Relaxed structures: Fm-3m Pd(110) on Cmc21 Sr2Nb2O7(010)

2 cells of Pd(110) on 1 of Sr2Nb2O7(010), with [001] along [100]; the film is strained by +3.7% and +1.6% in the plane and −1.9% along its normal. The learned potential PET-MAD placed the film on the substrate, for up to three pairs of terminations. DFT then relaxed up to 6 Å on each side of the interface, with the rest of the substrate held and the rest of the film rigid, and the same atoms of each slab alone.

The interface (Nb8O28Pd18Sr8), relaxed in r2SCAN+rVV10:
62
Lattice="3.9609 0 0 0 5.7132 0 0 0 50.4" pbc="T T F"
O 0.002 1.044 6.597
O 0.003 3.892 6.975
Sr 1.982 2.408 7.286
Nb 0.004 5.456 7.869
O 1.982 5.666 8.251
O 0.002 1.749 9.278
O 0.002 4.607 9.823
Nb 0.012 2.877 10.733
Sr 1.985 0.021 10.885
O 1.982 2.993 10.968
O 0 1.424 12.075
O 0 4.28 12.49
O 1.98 0.142 13.585
Sr 1.98 2.875 13.66
Nb 0 0.006 13.836
O 0 1.74 14.754
O 0 4.558 15.257
O 1.98 2.883 16.31
Nb 0 2.689 16.612
O 0 1.18 17.623
Sr 1.98 5.352 17.78
O 0 3.9 18.025
O 1.98 1.043 19.866
Sr 0 2.495 20.111
O 1.98 4.036 20.267
Nb 1.98 5.546 21.279
O 0 0.026 21.581
O 1.98 1.701 22.634
O 1.98 4.597 23.137
Nb 1.98 2.863 24.055
Sr 0 0.018 24.231
O 0 2.998 24.306
O 1.98 1.424 25.401
O 1.98 4.28 25.817
O 3.96 0.148 26.907
Sr 3.958 2.882 26.994
Nb 1.978 0.013 27.153
O 1.978 1.739 28.086
O 1.978 4.554 28.565
O 3.956 2.868 29.634
Nb 1.975 2.698 29.939
O 1.974 1.187 30.972
Sr 3.954 5.401 31.012
O 1.974 4 31.259
Pd 1.959 1.196 33.257
Pd 1.959 4.022 33.352
Pd 3.939 2.599 34.533
Pd 3.939 5.477 34.503
Pd 1.956 1.174 35.866
Pd 1.956 4.037 35.896
Pd 3.935 2.6 37.236
Pd 3.935 5.463 37.23
Pd 1.955 1.176 38.573
Pd 1.955 4.032 38.573
Pd 3.936 2.604 39.889
Pd 3.936 5.461 39.889
Pd 1.957 1.178 41.224
Pd 1.957 4.035 41.224
Pd 3.938 2.604 42.622
Pd 3.938 5.46 42.622
Pd 1.957 1.173 43.833
Pd 1.957 4.03 43.833

The strained slab of Fm-3m Pd(110) alone (Pd18), relaxed in r2SCAN+rVV10:
18
Lattice="3.9609 0 0 0 5.7132 0 0 0 24" pbc="T T F"
Pd 1.943 1.172 6.75
Pd 1.943 4.029 6.75
Pd 3.923 2.6 7.924
Pd 3.923 5.457 7.924
Pd 1.942 1.171 9.342
Pd 1.942 4.028 9.342
Pd 3.922 2.599 10.665
Pd 3.922 5.455 10.665
Pd 1.942 1.171 12.01
Pd 1.942 4.027 12.01
Pd 3.924 2.599 13.325
Pd 3.924 5.456 13.325
Pd 1.945 1.173 14.661
Pd 1.945 4.03 14.661
Pd 3.925 2.599 16.059
Pd 3.925 5.456 16.059
Pd 1.945 1.169 17.27
Pd 1.945 4.025 17.27
